Relaxed surfaces of Pb4Sn2AsTaO13 (P21)

Miller indices refer to the conventional cell with roughly a = 7.5 Å, b = 10.5 Å, c = 7.4 Å, beta = 89.9°. A slab's termination, or an adsorbate's site, needn't be the most stable one. Unless it was free, the lattice is the bulk crystal's, which may come from another functional.

A (001) slab (4 As, 52 O, 16 Pb, 8 Sn and 4 Ta atoms), relaxed in r2SCAN:
84
Lattice="7.4427 0 0 0 10.5166 0 0 0 30.3752" pbc="T T F"
O 1.944 9.949 6.8
Pb 5.518 8.929 7.77
As 1.897 8.968 8.086
O 3.285 7.943 8.203
O 0.457 7.98 8.151
O 4.242 5.135 8.289
O 5.589 7.328 9.393
O 1.817 5.849 9.505
Ta 3.719 6.301 9.466
O 5.525 10.441 9.528
O 1.869 9.841 9.551
Pb 7.373 1.437 9.728
Pb 3.812 1.596 9.708
O 5.618 2.855 9.727
Sn 0.046 6.71 9.759
O 7.072 5.232 11.048
O 4.17 5.308 11.108
O 3.303 7.841 11.145
O 0.339 7.942 11.255
Pb 1.735 3.985 11.399
Sn 5.59 3.879 11.498
Pb 5.478 9.26 11.485
Sn 1.886 9.232 11.557
O 0.385 0.086 11.757
O 3.364 0.104 11.862
O 4.088 2.563 11.918
O 7.193 2.654 11.863
Pb 3.663 6.68 13.161
O 1.779 5.309 13.283
O 5.579 0.584 13.416
Sn 0.049 1.305 13.357
Ta 3.748 1.316 13.429
Pb 7.324 6.586 13.408
O 1.93 2.1 13.486
O 5.666 4.601 13.467
O 1.893 8.493 13.516
O 4.347 2.699 14.704
O 3.175 10.433 14.711
O 7.027 2.71 14.809
O 0.485 10.406 14.83
Pb 1.806 3.942 15.154
As 5.667 3.925 15.157
As 1.879 9.184 15.218
Pb 5.739 9.2 15.222
O 7.061 5.147 15.545
O 0.519 7.968 15.566
O 4.37 5.175 15.664
O 3.199 7.957 15.671
O 5.653 3.235 16.859
Ta 3.798 6.574 16.946
O 5.616 7.359 16.889
O 1.879 9.86 16.908
Pb 0.221 1.328 16.967
O 1.966 5.842 16.959
Sn 0.053 6.563 17.018
O 5.766 0.051 17.092
Pb 3.882 1.421 17.214
O 4.181 5.362 18.514
O 3.458 7.822 18.457
O 0.353 7.912 18.512
O 7.161 5.344 18.618
Sn 5.659 3.974 18.818
Pb 2.067 4.001 18.89
Sn 1.955 9.137 18.878
Pb 5.81 9.243 18.976
O 7.207 2.683 19.12
O 4.242 2.583 19.23
O 3.375 0.05 19.267
O 0.474 10.49 19.327
Sn 0.057 1.452 20.616
Pb 0.172 6.695 20.648
O 1.927 8.113 20.648
Pb 3.733 6.854 20.668
O 5.676 4.583 20.824
O 2.021 5.183 20.847
O 5.729 0.591 20.87
Ta 3.827 1.042 20.909
O 1.956 2.07 20.982
O 3.303 10.393 22.086
O 4.261 2.685 22.172
O 7.089 2.721 22.224
As 5.648 3.71 22.289
Pb 2.028 3.67 22.605
O 5.601 4.691 23.575

A (100) slab (4 As, 52 O, 16 Pb, 8 Sn and 4 Ta atoms), relaxed in r2SCAN:
84
Lattice="7.3517 0 0 0 10.5166 0 0 0 30.634" pbc="T T F"
O 3.02 9.651 6.983
Pb 5.114 8.828 7.745
O 0.256 10.281 7.668
Ta 1.63 9.113 8.049
O 0.46 7.515 8.081
O 3.268 7.626 8.595
Pb 7.239 1.263 9.523
O 5.415 6.942 9.538
O 5.474 2.856 9.715
O 5.384 10.385 9.731
O 2.076 5.769 9.842
Sn 0.115 6.561 9.762
O 1.971 9.825 9.76
Pb 3.724 1.441 9.852
As 3.655 6.632 9.977
O 7.127 5.09 11.042
O 4.139 5.299 11.127
O 0.393 7.848 11.241
O 3.373 7.765 11.28
Pb 1.83 3.858 11.423
Sn 5.578 3.811 11.485
Sn 1.868 9.191 11.679
Pb 5.558 9.309 11.712
O 0.314 10.464 11.945
O 7.145 2.642 12.011
O 3.333 0.05 12.1
O 4.111 2.433 12.068
Sn 0.054 1.28 13.448
As 3.73 1.278 13.446
O 5.505 4.576 13.43
O 1.902 5.185 13.396
Pb 0.088 6.573 13.427
O 5.417 0.58 13.472
O 2.044 1.961 13.53
Pb 3.769 6.509 13.455
O 1.921 8.327 13.533
O 4.21 2.503 14.762
O 3.261 10.509 14.793
O 7.041 2.639 14.92
O 0.423 10.412 14.931
Pb 1.871 3.822 15.249
Ta 5.554 3.916 15.254
Pb 5.585 9.081 15.385
Ta 1.901 9.174 15.38
O 7.033 5.154 15.703
O 0.415 7.897 15.714
O 4.195 5.25 15.841
O 3.246 7.762 15.872
O 5.535 3.068 17.101
O 5.412 7.219 17.104
Pb 0.016 1.315 17.207
Pb 3.686 1.25 17.179
O 2.039 5.838 17.162
Sn 0.05 6.538 17.186
As 3.725 6.536 17.188
O 1.951 9.834 17.204
O 5.554 10.443 17.238
O 4.122 5.308 18.534
O 3.345 7.691 18.566
O 0.311 7.9 18.623
O 7.142 5.206 18.689
Pb 1.898 4.05 18.922
Sn 5.588 3.933 18.955
Sn 1.878 9.069 19.149
Pb 5.625 9.116 19.211
O 4.082 2.507 19.354
O 7.063 2.59 19.393
O 3.317 0.041 19.507
O 0.329 10.348 19.592
As 3.801 1.374 20.657
O 5.38 0.51 20.792
Pb 3.732 6.699 20.782
Sn 7.341 1.302 20.872
O 5.485 4.567 20.874
O 2.071 5.127 20.903
O 1.982 8.114 20.919
O 2.041 1.684 21.096
Pb 0.216 6.521 21.111
O 4.188 2.367 22.039
O 6.996 2.257 22.553
Ta 5.826 3.855 22.585
Pb 2.342 3.57 22.889
O 7.2 5.023 22.966
O 4.436 4.393 23.651
